Relaxed crystal structures

La3Hf2N6 (I4/mmm), relaxed in PBEsol:
{"group": "I4/mmm", "cell": {"a": 4.094, "c": 20.519}, "sites": [["La", "2a", 0, 0, 0], ["La", "4e", 0, 0, 0.1849], ["Hf", "4e", 0, 0, 0.3982], ["N", "4e", 0, 0, 0.299], ["N", "8g", 0, 0.5, 0.08]]}

Sc3Ta2N6 (C2/m), relaxed in PBEsol:
{"group": "C2/m", "cell": {"a": 5.381, "b": 9.279, "c": 5.34, "beta": 109.59}, "sites": [["Ta", "4g", 0, 0.1684, 0], ["Sc", "2c", 0, 0, 0.5], ["Sc", "4h", 0, 0.659, 0.5], ["N", "4i", 0.2264, 0, 0.2439], ["N", "8j", 0.2602, 0.3224, 0.2438]]}

Y3V2N6 (I4/mmm), relaxed in PBEsol:
{"group": "I4/mmm", "cell": {"a": 3.764, "c": 18.565}, "sites": [["Y", "2a", 0, 0, 0], ["Y", "4e", 0, 0, 0.1768], ["V", "4e", 0, 0, 0.3972], ["N", "4e", 0, 0, 0.3011], ["N", "8g", 0, 0.5, 0.0846]]}

Ac3Hf2N6 (I4/mmm), relaxed in r2SCAN:
{"group": "I4/mmm", "cell": {"a": 4.191, "c": 21.398}, "sites": [["Ac", "2a", 0, 0, 0], ["Ac", "4e", 0, 0, 0.1839], ["Hf", "4e", 0, 0, 0.3978], ["N", "4e", 0, 0, 0.3026], ["N", "8g", 0, 0.5, 0.0823]]}

Ca3Re2N6 (I4/mmm), relaxed in PBEsol:
{"group": "I4/mmm", "cell": {"a": 3.844, "c": 19.122}, "sites": [["Ca", "2a", 0, 0, 0], ["Ca", "4e", 0, 0, 0.1807], ["Re", "4e", 0, 0, 0.3991], ["N", "4e", 0, 0, 0.3038], ["N", "8g", 0, 0.5, 0.0846]]}

Th3Ti2N6 (I4/mmm), relaxed in PBEsol:
{"group": "I4/mmm", "cell": {"a": 3.931, "c": 19.32}, "sites": [["Th", "2a", 0, 0, 0], ["Th", "4e", 0, 0, 0.1796], ["Ti", "4e", 0, 0, 0.4024], ["N", "4e", 0, 0, 0.3002], ["N", "8g", 0, 0.5, 0.0844]]}

Th3V2N6 (I4/mmm), relaxed in r2SCAN:
{"group": "I4/mmm", "cell": {"a": 3.877, "c": 19.489}, "sites": [["Th", "2a", 0, 0, 0], ["Th", "4e", 0, 0, 0.1802], ["V", "4e", 0, 0, 0.4053], ["N", "4e", 0, 0, 0.2999], ["N", "8g", 0, 0.5, 0.0868]]}
